Relaxed structures from a DFT study of octafluorocyclobutane adsorbed on AlN(0001), with NH2 on three in four of the top Al atoms and NH3 on the rest

They can include metastable forms and reference structures, such as a clean host or a free molecule. Learned potentials proposed many of the starting structures, and made any amorphous part.

A slab (Al48C4F8H36N60), relaxed in r2SCAN+rVV10 with the first 57 atoms held:
156
Lattice="10.7517 0 0 -5.3759 9.3113 0 0 0 33" pbc="T T F"
H 1.787 0.009 5
H -0.886 1.552 5
H 1.786 3.095 5
H 7.163 3.113 5
H 4.49 4.656 5
H 1.787 6.216 5
H 7.163 6.199 5
H -0.885 7.759 5
H 1.787 9.303 5
N 7.169 0.002 6.022
N 4.48 1.552 6.023
N 9.854 1.552 6.022
N 1.793 3.106 6.022
N 7.169 3.103 6.022
N -0.896 4.656 6.023
N 4.478 4.656 6.022
N -3.583 6.209 6.023
N 1.793 6.206 6.022
N -0.897 7.76 6.023
N 4.48 7.759 6.023
N -3.583 9.31 6.023
Al 3.621 0.063 6.587
Al 0.896 1.552 6.617
Al 6.199 1.552 6.587
Al 3.62 3.041 6.587
Al -1.755 3.167 6.587
Al 0.823 4.656 6.587
Al 6.272 4.656 6.617
Al -1.755 6.144 6.587
Al 3.62 6.271 6.587
Al 0.896 7.76 6.617
Al 6.199 7.759 6.587
Al 3.621 9.248 6.587
N 3.584 0 8.482
N 8.96 0 8.482
N 0.896 1.552 8.482
N 6.272 1.552 8.482
N -1.792 3.104 8.482
N 3.584 3.104 8.482
N 0.896 4.656 8.482
N 6.272 4.656 8.482
N -1.792 6.207 8.482
N 3.584 6.207 8.482
N -4.48 7.759 8.482
N 0.896 7.759 8.482
Al 1.792 0 9.07
Al 7.168 0 9.07
Al -0.896 1.552 9.07
Al 4.48 1.552 9.07
Al 1.792 3.104 9.07
Al 7.168 3.104 9.07
Al -0.896 4.656 9.07
Al 4.48 4.656 9.07
Al -3.584 6.207 9.07
Al 1.792 6.207 9.07
Al -0.896 7.759 9.07
Al 4.48 7.759 9.07
N 1.791 0.006 10.948
N -0.889 1.552 10.947
N 7.165 3.11 10.947
N 7.164 6.204 10.948
N -0.89 7.758 10.948
N 1.789 9.306 10.947
N 4.478 1.553 10.957
N 1.79 3.103 10.954
N -0.894 4.657 10.957
N 4.482 4.655 10.954
N 1.793 6.21 10.954
N 4.48 7.757 10.957
Al 8.958 0.005 11.556
Al 0.898 1.553 11.583
Al 6.278 1.552 11.554
Al 3.58 3.108 11.57
Al 8.957 3.099 11.555
Al 0.901 4.658 11.571
Al 6.27 4.657 11.583
Al -1.797 6.212 11.56
Al 3.584 6.202 11.572
Al -4.473 7.762 11.559
Al 0.896 7.758 11.582
Al -1.793 9.304 11.558
N 8.958 0.007 13.432
N 6.279 1.552 13.43
N 8.956 3.099 13.431
N -1.802 6.212 13.438
N -4.47 7.768 13.438
N -1.789 9.3 13.437
N 0.9 1.555 13.463
N 3.578 3.101 13.459
N 0.896 4.664 13.461
N 6.268 4.658 13.463
N 3.591 6.204 13.461
N 0.897 7.756 13.463
Al 4.488 1.542 13.973
Al -0.908 4.654 13.977
Al 4.486 7.772 13.976
Al 1.8 0.008 14.073
Al 7.168 0.004 14.067
Al 9.854 1.553 14.07
Al 1.782 3.107 14.091
Al 7.17 3.103 14.068
Al 4.484 4.645 14.092
Al 1.8 6.216 14.092
Al 7.159 6.211 14.072
Al -0.892 7.75 14.073
N 7.129 0.005 15.932
N 1.886 0.084 15.934
N -0.862 1.499 15.929
N 4.526 1.456 15.907
N 1.653 3.152 15.938
N 7.204 3.155 15.927
N 4.513 4.511 15.94
N -1.002 4.662 15.914
N 7.056 6.242 15.934
N 1.9 6.31 15.938
N -0.863 7.645 15.934
N 4.553 7.843 15.913
H 5.369 0.925 16.192
H 3.662 0.982 16.222
H -0.059 2.054 16.227
H 6.318 3.557 16.235
H -1.89 4.197 16.19
H -0.98 5.647 16.23
H 5.398 7.328 16.219
H 1.84 8.335 16.207
H 4.599 8.841 16.195
H 7.955 0.435 16.335
H 1.093 0.577 16.331
H 4.586 2.401 16.293
H -0.215 4.136 16.298
H 7.028 5.306 16.326
H 3.709 7.425 16.306
H -0.033 8.071 16.332
H 9.109 1.948 16.394
H 7.221 2.246 16.374
H 1.777 4.046 16.391
H 3.678 4.18 16.4
H 2.615 5.767 16.401
H -2.886 6.658 16.381
H -1.621 8.141 16.389
H -3.531 8.487 16.384
H 2.035 2.423 16.525
H 4.967 5.2 16.523
H 1.079 6.353 16.527
F 5.927 1.426 18.64
F 2.886 8.243 18.613
F 8.109 1.593 18.797
F 0.712 8.062 18.857
C 7.018 0.962 19.248
C 1.813 8.709 19.256
C 6.938 0.951 20.818
C 1.959 8.744 20.822
F 3.222 8.546 21.219
F 5.692 1.154 21.263
F 7.788 1.767 21.441
F 1.135 7.937 21.49

A slab (Al48C4F8H36N60), relaxed in r2SCAN+rVV10 with the first 57 atoms held:
156
Lattice="10.7517 0 0 -5.3759 9.3113 0 0 0 33" pbc="T T F"
H 1.787 0.009 5
H -0.886 1.552 5
H 1.786 3.095 5
H 7.163 3.113 5
H 4.49 4.656 5
H 1.787 6.216 5
H 7.163 6.199 5
H -0.885 7.759 5
H 1.787 9.303 5
N 7.169 0.002 6.022
N 4.48 1.552 6.023
N 9.854 1.552 6.022
N 1.793 3.106 6.022
N 7.169 3.103 6.022
N -0.896 4.656 6.023
N 4.478 4.656 6.022
N -3.583 6.209 6.023
N 1.793 6.206 6.022
N -0.897 7.76 6.023
N 4.48 7.759 6.023
N -3.583 9.31 6.023
Al 3.621 0.063 6.587
Al 0.896 1.552 6.617
Al 6.199 1.552 6.587
Al 3.62 3.041 6.587
Al -1.755 3.167 6.587
Al 0.823 4.656 6.587
Al 6.272 4.656 6.617
Al -1.755 6.144 6.587
Al 3.62 6.271 6.587
Al 0.896 7.76 6.617
Al 6.199 7.759 6.587
Al 3.621 9.248 6.587
N 3.584 0 8.482
N 8.96 0 8.482
N 0.896 1.552 8.482
N 6.272 1.552 8.482
N -1.792 3.104 8.482
N 3.584 3.104 8.482
N 0.896 4.656 8.482
N 6.272 4.656 8.482
N -1.792 6.207 8.482
N 3.584 6.207 8.482
N -4.48 7.759 8.482
N 0.896 7.759 8.482
Al 1.792 0 9.07
Al 7.168 0 9.07
Al -0.896 1.552 9.07
Al 4.48 1.552 9.07
Al 1.792 3.104 9.07
Al 7.168 3.104 9.07
Al -0.896 4.656 9.07
Al 4.48 4.656 9.07
Al -3.584 6.207 9.07
Al 1.792 6.207 9.07
Al -0.896 7.759 9.07
Al 4.48 7.759 9.07
N 1.791 0.008 10.946
N 7.162 6.204 10.946
N -0.889 7.757 10.946
N -0.892 1.549 10.952
N 4.48 1.554 10.958
N 1.786 3.103 10.951
N 7.168 3.109 10.951
N -0.895 4.655 10.958
N 4.483 4.652 10.951
N 1.794 6.213 10.951
N 4.478 7.759 10.958
N 1.788 9.31 10.952
Al 8.954 0.004 11.567
Al 0.895 1.554 11.583
Al 6.277 1.556 11.566
Al 3.575 3.108 11.567
Al 8.96 3.097 11.566
Al 0.903 4.662 11.566
Al 6.271 4.655 11.582
Al -1.798 6.212 11.552
Al 3.586 6.199 11.567
Al -4.474 7.763 11.553
Al 0.898 7.76 11.581
Al -1.793 9.305 11.553
N -1.805 6.213 13.427
N -4.471 7.77 13.428
N -1.789 9.299 13.429
N 0.896 1.555 13.462
N 6.274 1.565 13.45
N -1.784 3.096 13.45
N 3.563 3.101 13.452
N 0.901 4.676 13.452
N 6.27 4.655 13.461
N 3.598 6.194 13.452
N 0.898 7.76 13.46
N 3.572 9.309 13.451
Al 4.473 1.546 13.969
Al -0.9 4.665 13.966
Al 4.489 7.76 13.971
Al 1.801 0.005 14.065
Al 7.154 0.006 14.087
Al 9.858 1.539 14.089
Al 1.767 3.112 14.086
Al 7.178 3.114 14.089
Al 4.485 4.633 14.085
Al 1.81 6.226 14.085
Al 7.158 6.215 14.063
Al -0.896 7.748 14.06
N 1.876 0.106 15.926
N 7 0.06 15.929
N 9.886 1.386 15.933
N 4.418 1.482 15.899
N 1.575 3.172 15.929
N 7.295 3.221 15.933
N 4.531 4.445 15.929
N -0.95 4.752 15.894
N 7.035 6.236 15.923
N 1.944 6.369 15.927
N -0.853 7.649 15.927
N 4.581 7.755 15.902
H 1.027 0.574 16.24
H 5.205 0.905 16.219
H 3.515 1.04 16.177
H -1.851 4.361 16.202
H 7.065 5.27 16.247
H -0.882 5.753 16.169
H 5.416 7.192 16.174
H -0.03 8.179 16.216
H 4.694 8.728 16.212
H 4.51 2.436 16.26
H -0.177 4.197 16.272
H 3.71 7.364 16.271
H 7.166 0.923 16.423
H 9.053 1.1 16.424
H 7.952 2.637 16.427
H 1.773 4.045 16.396
H 3.669 4.203 16.397
H 2.585 5.757 16.412
H -2.942 6.677 16.402
H -1.624 8.139 16.366
H -3.521 8.528 16.413
H -0.359 2.081 16.467
H 1.884 2.406 16.513
H 6.438 3.32 16.463
H 5.046 5.099 16.503
H 1.12 6.499 16.497
H 1.966 8.585 16.466
F -0.042 5.899 18.633
F -1.198 9.108 18.65
F -2.121 6.58 18.813
F 0.86 8.397 18.926
C -0.87 6.737 19.259
C -0.418 8.243 19.297
C -0.784 6.686 20.829
C -0.587 8.243 20.86
F -1.695 8.887 21.247
F 0.303 6.03 21.253
F -1.87 6.229 21.451
F 0.464 8.678 21.553

A slab (Al48C4F8H36N60), relaxed in r2SCAN+rVV10 with the first 57 atoms held:
156
Lattice="10.7517 0 0 -5.3759 9.3113 0 0 0 33" pbc="T T F"
H 1.787 0.009 5
H -0.886 1.552 5
H 1.786 3.095 5
H 7.163 3.113 5
H 4.49 4.656 5
H 1.787 6.216 5
H 7.163 6.199 5
H -0.885 7.759 5
H 1.787 9.303 5
N 7.169 0.002 6.022
N 4.48 1.552 6.023
N 9.854 1.552 6.022
N 1.793 3.106 6.022
N 7.169 3.103 6.022
N -0.896 4.656 6.023
N 4.478 4.656 6.022
N -3.583 6.209 6.023
N 1.793 6.206 6.022
N -0.897 7.76 6.023
N 4.48 7.759 6.023
N -3.583 9.31 6.023
Al 3.621 0.063 6.587
Al 0.896 1.552 6.617
Al 6.199 1.552 6.587
Al 3.62 3.041 6.587
Al -1.755 3.167 6.587
Al 0.823 4.656 6.587
Al 6.272 4.656 6.617
Al -1.755 6.144 6.587
Al 3.62 6.271 6.587
Al 0.896 7.76 6.617
Al 6.199 7.759 6.587
Al 3.621 9.248 6.587
N 3.584 0 8.482
N 8.96 0 8.482
N 0.896 1.552 8.482
N 6.272 1.552 8.482
N -1.792 3.104 8.482
N 3.584 3.104 8.482
N 0.896 4.656 8.482
N 6.272 4.656 8.482
N -1.792 6.207 8.482
N 3.584 6.207 8.482
N -4.48 7.759 8.482
N 0.896 7.759 8.482
Al 1.792 0 9.07
Al 7.168 0 9.07
Al -0.896 1.552 9.07
Al 4.48 1.552 9.07
Al 1.792 3.104 9.07
Al 7.168 3.104 9.07
Al -0.896 4.656 9.07
Al 4.48 4.656 9.07
Al -3.584 6.207 9.07
Al 1.792 6.207 9.07
Al -0.896 7.759 9.07
Al 4.48 7.759 9.07
N 1.791 0.007 10.946
N 7.162 6.203 10.946
N -0.889 7.757 10.946
N -0.893 1.549 10.952
N 4.48 1.554 10.958
N 1.787 3.103 10.951
N 7.169 3.108 10.951
N -0.895 4.654 10.958
N 4.483 4.651 10.951
N 1.794 6.212 10.951
N 4.478 7.759 10.957
N 1.788 9.31 10.951
Al 8.953 0.003 11.567
Al 0.895 1.553 11.583
Al 6.278 1.556 11.567
Al 3.575 3.107 11.567
Al 8.96 3.096 11.567
Al 0.903 4.661 11.566
Al 6.271 4.654 11.582
Al -1.798 6.211 11.552
Al 3.586 6.199 11.566
Al -4.474 7.763 11.553
Al 0.898 7.759 11.58
Al -1.793 9.304 11.553
N -1.805 6.212 13.427
N -4.47 7.768 13.428
N -1.789 9.298 13.428
N 0.896 1.553 13.462
N 6.274 1.564 13.451
N -1.784 3.095 13.451
N 3.563 3.1 13.452
N 0.901 4.675 13.451
N 6.27 4.654 13.461
N 3.598 6.193 13.451
N 0.899 7.759 13.458
N 3.572 9.308 13.452
Al 4.473 1.545 13.969
Al -0.9 4.665 13.968
Al 4.489 7.758 13.97
Al 1.801 0.004 14.064
Al 7.154 0.005 14.089
Al 9.858 1.538 14.089
Al 1.767 3.111 14.086
Al 7.178 3.113 14.089
Al 4.485 4.632 14.085
Al 1.811 6.224 14.081
Al 7.159 6.213 14.064
Al -0.895 7.747 14.059
N 1.873 0.1 15.925
N 7 0.056 15.932
N 9.886 1.384 15.933
N 4.417 1.482 15.9
N 1.575 3.167 15.928
N 7.295 3.218 15.933
N 4.53 4.445 15.928
N -0.949 4.752 15.898
N 7.036 6.231 15.923
N 1.94 6.367 15.922
N -0.859 7.654 15.925
N 4.58 7.751 15.902
H 1.025 0.572 16.237
H 5.205 0.906 16.222
H 3.515 1.041 16.179
H -1.847 4.357 16.205
H 7.064 5.264 16.244
H -0.887 5.752 16.177
H 5.414 7.188 16.175
H -0.039 8.185 16.221
H 4.692 8.724 16.214
H 4.51 2.437 16.26
H -0.174 4.2 16.274
H 3.708 7.36 16.27
H -1.636 8.154 16.342
H 7.166 0.919 16.428
H 9.05 1.097 16.42
H 7.952 2.634 16.427
H 1.777 4.037 16.4
H 3.669 4.203 16.397
H 2.575 5.753 16.412
H -2.94 6.67 16.405
H -3.533 8.52 16.408
H -0.364 2.08 16.469
H 1.88 2.398 16.508
H 6.44 3.317 16.465
H 5.046 5.099 16.502
H 1.112 6.5 16.486
H 1.965 8.58 16.469
F -1.248 9.207 18.634
F -0.189 5.952 18.681
F -2.458 7.383 18.796
F 1 7.788 18.836
C -0.084 7.141 19.277
C -1.381 8.032 19.251
C -0.16 7.087 20.848
C -1.346 8.117 20.822
F 4.387 0.017 21.265
F -0.527 5.885 21.305
F -2.458 7.712 21.434
F 0.938 7.504 21.48
